Relaxed structures from a DFT study of Gd on In's site in InAl7N8 (Cm)

They can include metastable forms and reference structures, such as a clean host or a free molecule. Learned potentials proposed many of the starting structures, and made any amorphous part.

A periodic cell (Al28GdIn3N32), relaxed in r2SCAN:
64
Lattice="-5.0701 6.3149 5.4776 5.0701 6.3149 -5.4776 -5.1002 6.3149 -5.4806" pbc="T T T"
Al -0.039 11.01 -8.188
N -0.743 9.452 -7.426
Al -2.628 9.464 -7.3
Al -2.512 12.63 -7.303
N -0.592 12.63 -7.306
Al -2.628 15.795 -7.3
N -2.897 6.315 -5.472
In 0.006 9.464 -5.492
N 2.108 9.482 -5.474
In -5.08 12.629 -5.493
N -2.972 12.63 -5.471
Al -0.039 12.63 -5.452
Al -0.036 6.315 -5.436
N 1.954 6.314 -5.45
Al -5.127 9.493 -5.429
N -3.171 9.466 -5.448
Al -5.128 15.766 -5.429
N -3.172 15.794 -5.448
N -0.641 7.791 -4.45
Al -2.516 7.893 -4.519
Al 2.525 7.919 -4.503
N -5.76 10.961 -4.468
Al -2.547 11.048 -4.529
N -0.67 11.151 -4.498
Al -2.547 14.212 -4.53
N -5.76 14.297 -4.468
N -5.785 8.071 -4.425
N -5.785 17.189 -4.426
Al -0.03 11.069 -2.759
N -3.187 4.718 -2.715
Al -0.014 4.751 -2.708
N 1.894 4.752 -2.695
Al -5.109 7.935 -2.71
N -3.187 7.912 -2.715
Al -0.014 7.879 -2.708
N 1.894 7.878 -2.696
Al -5.103 11.033 -2.731
N -3.195 11.021 -2.724
Al -5.103 14.226 -2.73
N -3.196 14.238 -2.724
N -0.766 12.629 -2.061
N -0.725 6.315 -1.96
N -5.813 9.493 -1.948
Al -2.626 12.63 -1.861
N -0.58 3.149 -1.811
Al -2.502 3.157 -1.827
Al -2.614 6.315 -1.825
Al -2.502 9.473 -1.827
N -0.579 9.481 -1.811
Al -7.553 12.63 -1.829
N -5.637 12.63 -1.824
N -3.16 6.315 0.025
In -5.064 9.48 -0.014
N -2.962 9.463 0.004
Gd -0.017 12.632 -0.017
Al -2.536 4.743 0.954
N -5.741 7.794 0.98
Al -2.536 7.887 0.953
Al -2.545 11.025 0.975
Al -7.585 11.051 0.959
N -5.71 11.153 1.028
Al -5.1 7.876 2.72
N -3.178 4.761 2.766
N -3.178 7.869 2.766

A periodic cell (Al28GdIn3N32, charge +2), relaxed in r2SCAN:
64
Lattice="-5.0701 6.3149 5.4776 5.0701 6.3149 -5.4776 -5.1002 6.3149 -5.4806" pbc="T T T"
Al -0.044 11.024 -8.161
N -0.749 9.463 -7.409
Al -2.635 9.484 -7.291
Al -2.518 12.635 -7.298
N -0.595 12.632 -7.293
Al -2.635 15.786 -7.292
N -2.778 6.321 -5.475
N 2.271 6.323 -5.476
In 0.022 9.455 -5.487
N 2.123 9.476 -5.451
In -5.086 12.632 -5.479
N -2.976 12.635 -5.469
Al -0.668 6.321 -5.448
Al -5.131 9.515 -5.431
N -3.189 9.489 -5.45
Al -0.038 12.635 -5.447
Al -5.128 15.748 -5.429
N -3.187 15.782 -5.45
Al 2.57 7.921 -4.49
Al -2.582 7.972 -4.477
N -5.771 10.963 -4.46
Al -2.567 11.058 -4.529
N -0.68 11.155 -4.489
Al -2.566 14.212 -4.529
N -5.771 14.301 -4.459
N -0.688 7.834 -4.422
N -5.715 8.05 -4.439
N -5.716 17.205 -4.429
Al -0.023 11.014 -2.767
N -3.193 4.717 -2.686
Al -0.012 4.767 -2.7
N 1.9 4.763 -2.705
Al -5.115 7.923 -2.688
N -3.195 7.923 -2.687
Al -0.011 7.874 -2.699
N 1.9 7.879 -2.705
Al -5.112 11.027 -2.728
N -3.208 11.022 -2.724
Al -5.111 14.239 -2.726
N -3.208 14.248 -2.724
N -0.786 12.638 -2.154
N -0.725 6.321 -1.952
N -5.819 9.484 -1.938
Al -7.594 12.636 -1.91
Al -2.664 12.635 -1.891
Al -2.507 3.152 -1.812
N -0.585 3.162 -1.802
Al -2.615 6.321 -1.806
Al -2.507 9.488 -1.812
N -0.585 9.48 -1.798
N -5.675 12.633 -1.847
Gd 0.006 12.621 -0.073
N -3.168 6.321 0.038
In -5.049 9.5 -0.014
N -2.948 9.482 0.027
Al -2.54 4.752 0.955
N -5.749 7.802 0.984
Al -2.54 7.891 0.956
Al -7.649 10.983 1.002
Al -2.503 11.038 0.988
N -5.755 11.123 1.052
Al -5.093 7.941 2.709
N -3.193 4.752 2.769
N -3.192 7.89 2.769

A periodic cell (Al28GdIn3N32, charge +1, atomic moments summing to 0.8 μB), relaxed in r2SCAN:
64
Lattice="-5.0701 6.3149 5.4776 5.0701 6.3149 -5.4776 -5.1002 6.3149 -5.4806" pbc="T T T"
Al -0.027 11.028 -8.188
N -0.738 9.472 -7.425
Al -2.619 9.477 -7.29
Al -2.511 12.63 -7.296
N -0.591 12.63 -7.294
Al -2.619 15.783 -7.29
N -2.956 6.315 -5.467
N 1.979 6.315 -5.46
In 0.006 9.453 -5.492
N 2.11 9.477 -5.462
In -5.08 12.63 -5.481
N -2.971 12.63 -5.464
Al -0.028 12.63 -5.454
Al -0.034 6.315 -5.426
Al -5.112 9.49 -5.421
N -3.166 9.467 -5.444
Al -5.112 15.77 -5.421
N -3.166 15.793 -5.444
Al -2.535 7.887 -4.513
Al 2.533 7.919 -4.492
N -5.758 10.951 -4.464
Al -2.559 11.045 -4.529
N -0.674 11.158 -4.483
Al -2.559 14.214 -4.529
N -5.758 14.309 -4.464
N -0.651 7.788 -4.446
N -5.759 8.03 -4.441
N -5.759 17.23 -4.441
Al 0.015 10.993 -2.782
N -3.182 4.718 -2.705
Al -0.015 4.76 -2.704
N 1.895 4.755 -2.696
Al -5.097 7.916 -2.711
N -3.182 7.912 -2.705
Al -0.015 7.87 -2.703
N 1.895 7.875 -2.696
Al -5.114 11.022 -2.726
N -3.204 11.013 -2.723
Al -5.114 14.237 -2.726
N -3.204 14.246 -2.723
N -0.801 12.63 -2.211
N -0.723 6.315 -1.948
N -5.808 9.473 -1.948
Al -2.719 12.63 -1.88
N -0.578 3.147 -1.799
Al -2.505 3.163 -1.819
Al -2.61 6.315 -1.818
Al -2.505 9.467 -1.819
N -0.578 9.483 -1.799
Al -7.547 12.63 -1.816
N -5.631 12.63 -1.813
Gd -0.068 12.63 -0.117
N -3.157 6.315 0.035
In -5.064 9.491 -0.015
N -2.96 9.467 0.016
Al -2.529 4.743 0.956
N -5.745 7.786 0.994
Al -2.529 7.887 0.956
Al -2.537 11.026 0.986
Al -7.605 11.057 0.965
N -5.721 11.157 1.032
Al -5.056 7.951 2.695
N -3.166 4.757 2.777
N -3.166 7.872 2.777

A periodic cell (Al56GdIn7N64), relaxed in r2SCAN:
128
Lattice="-10.1702 -6.3149 -0.003 10.1702 -6.3149 0.003 0.0301 -6.3149 10.9582" pbc="T T T"
N -2.97 -9.464 0.002
N 1.933 -9.472 0.03
N -7.973 -6.315 0.003
Al -5.119 -6.315 0.039
N -3.162 -6.315 0.025
N 2.128 -6.315 0.008
Al 5.085 -6.315 0.039
N 7.059 -6.316 0.027
N -2.97 -3.166 0.003
N 1.932 -3.157 0.031
Al -0.028 -9.447 0.052
Al -0.028 -3.183 0.053
Al -2.543 -11.023 0.973
Al 2.578 -11.05 0.963
N -0.659 -7.985 1.019
Al -7.591 -7.895 0.961
Al -2.538 -7.888 0.957
Al 2.559 -7.89 0.958
Al 7.626 -7.922 0.977
N -5.72 -7.792 1.025
N 4.441 -7.777 1.016
N 4.44 -4.852 1.016
N -5.721 -4.838 1.025
Al -2.538 -4.742 0.957
Al 2.559 -4.739 0.958
N -0.659 -4.646 1.019
N -0.684 -10.875 1.057
N -0.685 -1.755 1.058
N -3.182 -11.067 2.774
Al -0.011 -11.014 2.775
N 1.91 -11.034 2.767
N -8.261 -7.911 2.764
Al -5.08 -7.877 2.764
N -3.168 -7.876 2.769
Al -0.006 -7.908 2.76
N 1.913 -7.912 2.765
Al 5.077 -7.876 2.764
N 6.988 -7.878 2.777
Al -5.081 -4.752 2.764
N -3.168 -4.755 2.769
Al 5.077 -4.753 2.764
Al -0.006 -4.722 2.76
N 1.913 -4.718 2.765
Al -0.011 -1.615 2.775
N -0.705 -9.461 3.542
N -5.789 -6.315 3.524
N 4.376 -6.315 3.528
N -0.705 -3.17 3.541
Al -2.492 -12.63 3.655
N -0.569 -12.63 3.667
Al 2.491 -12.63 3.656
Al -7.573 -9.472 3.653
N -5.654 -9.472 3.666
Al -2.592 -9.471 3.66
Al 2.598 -9.473 3.656
N 4.516 -9.472 3.669
Al 7.578 -9.475 3.662
Al -2.484 -6.315 3.657
N -0.564 -6.315 3.664
Al 2.489 -6.315 3.656
In -5.059 -12.63 5.477
N -2.948 -12.63 5.487
Al -0.005 -12.63 5.52
N 1.946 -12.63 5.509
In -10.136 -9.464 5.476
N -8.028 -9.472 5.485
Al -5.092 -9.472 5.515
N -3.143 -9.476 5.507
In 0.035 -9.482 5.479
N 2.143 -9.473 5.489
Al 5.078 -9.472 5.518
N 7.027 -9.469 5.51
In -5.061 -6.315 5.479
N -2.951 -6.315 5.487
Al -0.007 -6.315 5.507
N 1.946 -6.315 5.508
Al -2.517 -14.207 6.436
Al 2.567 -14.209 6.437
Al -7.602 -11.051 6.433
Al -2.517 -11.052 6.436
Al 2.567 -11.05 6.437
Al 7.65 -11.048 6.432
Al -2.52 -7.896 6.429
Al 2.568 -7.894 6.437
N -0.639 -14.094 6.498
N -0.639 -11.166 6.498
N -5.725 -10.938 6.493
N 4.442 -10.938 6.495
N -5.728 -8.006 6.492
N 4.445 -8.006 6.496
N -0.642 -7.792 6.465
N -0.643 -4.839 6.466
N -3.155 -14.228 8.241
Al 0.01 -14.189 8.239
N 1.926 -14.189 8.246
N -8.251 -11.073 8.242
Al 0.009 -11.07 8.239
N 1.925 -11.071 8.246
Al -5.067 -11.031 8.232
N -3.155 -11.032 8.242
Al 5.089 -11.027 8.235
N 6.998 -11.022 8.238
Al -5.081 -7.917 8.232
N -3.172 -7.922 8.235
Al -0.002 -7.878 8.199
N 1.919 -7.872 8.246
Al 5.103 -7.913 8.234
Al -0.002 -4.751 8.2
N -0.737 -6.314 8.902
N -0.693 -12.63 9.005
N -5.782 -9.476 9
N 4.388 -9.468 9.003
Al -2.476 -15.787 9.133
N -0.551 -15.792 9.146
Al 2.499 -15.789 9.133
Al -7.528 -12.63 9.126
N -5.617 -12.629 9.131
Al -2.583 -12.63 9.134
Al 2.618 -12.63 9.137
N 4.542 -12.629 9.147
Al 7.573 -12.629 9.097
Al -2.476 -9.472 9.133
N -0.552 -9.466 9.146
Al 2.499 -9.471 9.133
Gd 10.181 -12.629 10.943
In 0.049 -12.63 10.952
In -5.046 -9.471 10.95
In 5.124 -9.474 10.953

A periodic cell (Al28GdIn3N32), relaxed in HSE06:
64
Lattice="-5.0701 6.3149 5.4776 5.0701 6.3149 -5.4776 -5.1002 6.3149 -5.4806" pbc="T T T"
Al -0.041 11.005 -8.183
N -0.742 9.448 -7.42
Al -2.63 9.462 -7.298
Al -2.514 12.629 -7.305
N -0.594 12.63 -7.309
Al -2.631 15.798 -7.298
N -2.886 6.315 -5.47
In 0.007 9.465 -5.491
N 2.104 9.484 -5.474
In -5.079 12.63 -5.493
N -2.977 12.629 -5.474
Al -0.04 12.629 -5.456
Al -0.028 6.314 -5.431
N 1.963 6.316 -5.449
Al -5.129 9.502 -5.429
N -3.173 9.464 -5.446
Al -5.129 15.76 -5.43
N -3.172 15.795 -5.446
N -0.637 7.794 -4.453
Al -2.513 7.896 -4.515
Al 2.524 7.923 -4.503
N -5.76 10.969 -4.467
Al -2.549 11.048 -4.532
N -0.671 11.148 -4.503
Al -2.549 14.21 -4.531
N -5.76 14.292 -4.468
N -5.784 8.077 -4.424
N -5.785 17.182 -4.423
Al -0.031 11.066 -2.764
N -3.188 4.716 -2.713
N 1.895 4.749 -2.696
Al -0.015 4.752 -2.709
Al -5.111 7.94 -2.706
N -3.188 7.914 -2.714
Al -0.014 7.878 -2.709
N 1.895 7.88 -2.695
Al -5.104 11.037 -2.728
N -3.195 11.021 -2.726
Al -5.103 14.223 -2.729
N -3.195 14.238 -2.725
N -0.765 12.63 -2.067
N -0.722 6.315 -1.955
N -5.813 9.497 -1.943
Al -2.628 12.629 -1.862
N -0.579 3.148 -1.812
Al -2.501 3.155 -1.827
Al -2.614 6.315 -1.827
Al -2.502 9.474 -1.826
N -0.58 9.48 -1.813
Al -7.553 12.63 -1.831
N -5.638 12.63 -1.817
N -3.161 6.315 0.022
In -5.063 9.48 -0.013
N -2.967 9.46 0.004
Gd -0.013 12.626 -0.018
Al -2.538 4.745 0.953
N -5.741 7.796 0.973
Al -2.537 7.885 0.953
Al -7.584 11.049 0.962
Al -2.547 11.022 0.974
N -5.708 11.15 1.025
Al -5.101 7.878 2.712
N -3.178 4.762 2.765
N -3.178 7.869 2.766

A periodic cell (Al28GdIn3N32, charge +1, net moment 1 μB), relaxed in HSE06:
64
Lattice="-5.0701 6.3149 5.4776 5.0701 6.3149 -5.4776 -5.1002 6.3149 -5.4806" pbc="T T T"
Al -0.025 11.028 -8.188
N -0.735 9.472 -7.422
Al -2.617 9.479 -7.289
Al -2.508 12.63 -7.296
N -0.588 12.63 -7.294
Al -2.617 15.781 -7.289
N -2.948 6.315 -5.466
N 1.981 6.315 -5.461
In 0.008 9.457 -5.494
N 2.107 9.478 -5.463
In -5.077 12.63 -5.481
N -2.974 12.63 -5.464
Al -0.027 12.63 -5.453
Al -0.035 6.315 -5.423
Al -5.112 9.492 -5.419
N -3.164 9.468 -5.443
Al -5.112 15.768 -5.419
N -3.163 15.791 -5.443
Al -2.528 7.89 -4.511
Al 2.538 7.92 -4.495
N -5.755 10.957 -4.466
Al -2.556 11.047 -4.528
N -0.67 11.156 -4.482
Al -2.556 14.212 -4.528
N -5.755 14.303 -4.467
N -0.644 7.794 -4.45
N -5.752 8.024 -4.447
N -5.752 17.235 -4.447
Al 0.022 10.98 -2.788
N -3.178 4.718 -2.705
Al -0.012 4.763 -2.705
N 1.9 4.754 -2.698
Al -5.095 7.917 -2.71
N -3.178 7.912 -2.705
Al -0.011 7.867 -2.705
N 1.9 7.876 -2.698
Al -5.115 11.019 -2.728
N -3.205 11.013 -2.723
Al -5.115 14.24 -2.728
N -3.205 14.246 -2.723
N -0.807 12.63 -2.223
N -0.716 6.315 -1.943
N -5.805 9.473 -1.944
Al -2.744 12.63 -1.876
N -0.575 3.148 -1.8
Al -2.503 3.162 -1.819
Al -2.606 6.315 -1.818
Al -2.503 9.467 -1.819
N -0.575 9.482 -1.8
Al -7.541 12.63 -1.816
N -5.626 12.63 -1.813
Gd -0.059 12.629 -0.13
N -3.155 6.315 0.035
In -5.062 9.488 -0.016
N -2.963 9.466 0.014
Al -2.526 4.743 0.952
N -5.74 7.789 0.995
Al -2.526 7.887 0.952
Al -2.532 11.024 0.983
Al -7.599 11.054 0.966
N -5.714 11.151 1.028
Al -5.048 7.965 2.69
N -3.162 4.758 2.778
N -3.162 7.872 2.778

A periodic cell (Al28GdIn3N32, charge +2), relaxed in HSE06:
64
Lattice="-5.0701 6.3149 5.4776 5.0701 6.3149 -5.4776 -5.1002 6.3149 -5.4806" pbc="T T T"
Al -0.041 11.037 -8.158
N -0.753 9.477 -7.415
Al -2.637 9.485 -7.29
Al -2.517 12.635 -7.295
N -0.6 12.634 -7.282
Al -2.637 15.783 -7.29
N -2.728 6.319 -5.471
In 0.019 9.464 -5.492
N 2.109 9.474 -5.454
In -5.097 12.635 -5.477
N -2.993 12.634 -5.469
Al -0.718 6.319 -5.443
Al -5.133 9.518 -5.428
N -3.188 9.487 -5.448
Al -0.036 12.634 -5.44
Al -5.133 15.751 -5.429
N -3.188 15.781 -5.448
Al 2.584 7.943 -4.485
Al -2.56 7.987 -4.46
N -5.776 10.965 -4.459
Al -2.57 11.062 -4.531
N -0.683 11.157 -4.475
Al -2.57 14.207 -4.531
N -5.777 14.306 -4.459
N -0.674 7.841 -4.43
N -5.711 8.028 -4.447
N -5.71 17.242 -4.448
Al -0.028 10.992 -2.76
N -3.196 4.717 -2.684
Al -0.008 4.773 -2.703
N 1.903 4.763 -2.711
Al -5.112 7.917 -2.681
N -3.196 7.922 -2.684
Al -0.009 7.867 -2.703
N 1.903 7.876 -2.711
Al -5.117 11.02 -2.731
N -3.219 11.014 -2.729
Al -5.117 14.249 -2.731
N -3.219 14.254 -2.729
N -0.832 12.634 -2.131
N -0.722 6.32 -1.947
N -5.823 9.477 -1.936
Al -7.58 12.634 -1.924
Al -2.709 12.634 -1.927
Al -2.51 3.153 -1.809
N -0.587 3.168 -1.797
Al -2.61 6.319 -1.808
Al -2.51 9.485 -1.809
N -0.587 9.472 -1.798
N -5.665 12.634 -1.848
Gd -10.08 12.636 -0.093
N -3.169 6.319 0.038
In -5.051 9.49 -0.013
N -2.961 9.48 0.024
N -2.76 12.634 -0.021
Al -2.544 4.748 0.95
N -5.753 7.796 1.003
Al -2.544 7.891 0.95
Al -7.631 10.967 1.017
Al -2.485 11.011 0.992
N -5.745 11.113 1.048
Al -5.099 7.962 2.717
N -3.201 4.754 2.774
N -3.201 7.885 2.775

A periodic cell (Al28GdIn3N32), relaxed in DD-RSH-CAM:
64
Lattice="-5.0701 6.3149 5.4776 5.0701 6.3149 -5.4776 -5.1002 6.3149 -5.4806" pbc="T T T"
Al -0.042 11.005 -8.186
N -0.741 9.45 -7.421
Al -2.628 9.463 -7.3
Al -2.514 12.63 -7.303
N -0.594 12.63 -7.307
Al -2.628 15.797 -7.3
N -2.889 6.315 -5.472
In 0.004 9.465 -5.49
N 2.103 9.483 -5.474
In -5.082 12.63 -5.492
N -2.977 12.63 -5.473
Al -0.04 12.63 -5.452
Al -0.038 6.315 -5.432
N 1.957 6.315 -5.449
Al -5.13 9.497 -5.426
N -3.17 9.465 -5.447
Al -5.13 15.762 -5.426
N -3.17 15.794 -5.447
N -0.637 7.794 -4.451
Al -2.511 7.893 -4.517
Al 2.525 7.924 -4.502
N -5.759 10.965 -4.469
Al -2.545 11.051 -4.531
N -0.67 11.149 -4.501
Al -2.545 14.209 -4.531
N -5.759 14.294 -4.468
N -5.786 8.076 -4.423
N -5.785 17.183 -4.423
Al -0.032 11.069 -2.764
N -3.187 4.717 -2.715
N 1.894 4.75 -2.695
Al -0.015 4.753 -2.709
Al -5.112 7.939 -2.709
N -3.187 7.912 -2.715
Al -0.015 7.877 -2.709
N 1.894 7.88 -2.695
Al -5.104 11.033 -2.731
N -3.195 11.022 -2.725
Al -5.104 14.227 -2.731
N -3.195 14.238 -2.726
N -0.765 12.63 -2.065
N -0.722 6.315 -1.957
N -5.81 9.495 -1.944
Al -2.627 12.63 -1.864
N -0.581 3.149 -1.812
Al -2.502 3.156 -1.825
Al -2.613 6.315 -1.827
Al -2.502 9.473 -1.825
N -0.581 9.481 -1.812
Al -7.551 12.63 -1.83
N -5.637 12.63 -1.824
N -3.159 6.315 0.025
In -5.066 9.48 -0.013
N -2.967 9.462 0.004
Gd -0.018 12.63 -0.015
Al -2.535 4.741 0.953
N -5.74 7.795 0.976
Al -2.535 7.889 0.952
Al -2.545 11.021 0.976
Al -7.581 11.052 0.96
N -5.707 11.151 1.027
Al -5.102 7.875 2.714
N -3.178 4.761 2.765
N -3.178 7.869 2.765

A periodic cell (Al28GdIn3N32, charge +1, net moment 1 μB), relaxed in DD-RSH-CAM:
64
Lattice="-5.0701 6.3149 5.4776 5.0701 6.3149 -5.4776 -5.1002 6.3149 -5.4806" pbc="T T T"
Al -0.027 11.026 -8.188
N -0.735 9.471 -7.424
Al -2.615 9.479 -7.289
Al -2.508 12.63 -7.295
N -0.588 12.63 -7.292
Al -2.615 15.781 -7.289
N -2.939 6.315 -5.465
N 1.98 6.315 -5.46
In 0.005 9.46 -5.494
N 2.107 9.479 -5.464
In -5.078 12.63 -5.482
N -2.973 12.63 -5.465
Al -0.04 6.315 -5.421
Al -5.112 9.493 -5.417
N -3.161 9.47 -5.442
Al -0.028 12.63 -5.45
Al -5.112 15.767 -5.417
N -3.161 15.79 -5.442
Al -2.523 7.89 -4.51
Al 2.539 7.924 -4.495
N -5.756 10.956 -4.467
Al -2.553 11.05 -4.528
N -0.669 11.158 -4.479
Al -2.553 14.21 -4.528
N -5.756 14.304 -4.467
N -0.642 7.793 -4.449
N -5.754 8.03 -4.443
N -5.754 17.23 -4.443
Al 0.023 10.975 -2.791
N -3.178 4.718 -2.705
Al -0.011 4.765 -2.707
N 1.9 4.753 -2.699
Al -5.097 7.919 -2.71
N -3.178 7.912 -2.705
Al -0.011 7.865 -2.707
N 1.9 7.877 -2.698
Al -5.117 11.017 -2.731
N -3.207 11.015 -2.723
Al -5.117 14.242 -2.731
N -3.207 14.245 -2.723
N -0.812 12.63 -2.224
N -0.716 6.315 -1.946
N -5.805 9.474 -1.947
Al -2.756 12.63 -1.874
N -0.576 3.148 -1.801
Al -2.504 3.162 -1.819
Al -2.604 6.315 -1.82
Al -2.504 9.468 -1.818
N -0.576 9.481 -1.801
Al -7.539 12.63 -1.817
N -5.626 12.63 -1.815
Gd -0.056 12.629 -0.125
N -3.153 6.315 0.034
In -5.065 9.485 -0.017
N -2.963 9.466 0.014
Al -2.525 4.741 0.951
N -5.739 7.787 0.999
Al -2.525 7.889 0.951
Al -2.531 11.021 0.983
Al -7.594 11.054 0.967
N -5.713 11.151 1.029
Al -5.047 7.97 2.687
N -3.163 4.757 2.778
N -3.163 7.873 2.778

A periodic cell (Al28GdIn3N32, charge +2), relaxed in DD-RSH-CAM:
64
Lattice="-5.0701 6.3149 5.4776 5.0701 6.3149 -5.4776 -5.1002 6.3149 -5.4806" pbc="T T T"
Al -0.04 11.031 -8.156
N -0.753 9.475 -7.414
Al -2.634 9.486 -7.291
Al -2.516 12.635 -7.297
N -0.6 12.634 -7.282
Al -2.633 15.783 -7.291
N -2.716 6.319 -5.472
In 0.015 9.462 -5.489
N 2.109 9.473 -5.454
In -5.1 12.635 -5.476
N -2.992 12.634 -5.471
Al -0.747 6.319 -5.44
Al -5.13 9.519 -5.425
N -3.184 9.49 -5.448
Al -0.038 12.634 -5.437
Al -5.129 15.749 -5.425
N -3.184 15.778 -5.449
Al -2.558 7.992 -4.455
Al 2.599 7.952 -4.485
N -5.779 10.963 -4.459
Al -2.566 11.065 -4.532
N -0.681 11.16 -4.469
Al -2.566 14.204 -4.532
N -5.78 14.307 -4.458
N -0.682 7.839 -4.427
N -5.706 8.032 -4.445
N -5.705 17.237 -4.445
Al -0.03 10.987 -2.76
N -3.197 4.717 -2.681
Al -0.009 4.776 -2.707
N 1.904 4.762 -2.717
Al -5.11 7.922 -2.679
N -3.198 7.922 -2.681
Al -0.009 7.864 -2.707
N 1.903 7.877 -2.717
Al -5.121 11.017 -2.733
N -3.224 11.015 -2.732
Al -5.121 14.251 -2.733
N -3.224 14.254 -2.733
N -0.852 12.635 -2.122
N -0.721 6.32 -1.949
N -5.822 9.479 -1.936
Al -7.58 12.634 -1.93
Al -2.722 12.635 -1.942
Al -2.511 3.154 -1.806
N -0.588 3.168 -1.796
Al -2.607 6.319 -1.81
Al -2.511 9.485 -1.806
N -0.588 9.472 -1.797
N -5.672 12.634 -1.849
Gd -10.063 12.635 -0.086
N -3.169 6.32 0.037
In -5.054 9.493 -0.011
N -2.96 9.481 0.024
N -2.739 12.634 -0.039
Al -2.544 4.747 0.947
Al -2.545 7.893 0.947
N -5.751 7.794 1.009
Al -7.629 10.962 1.023
Al -2.47 11.002 0.992
N -5.752 11.114 1.051
Al -5.101 7.968 2.717
N -3.206 4.754 2.775
N -3.206 7.884 2.775
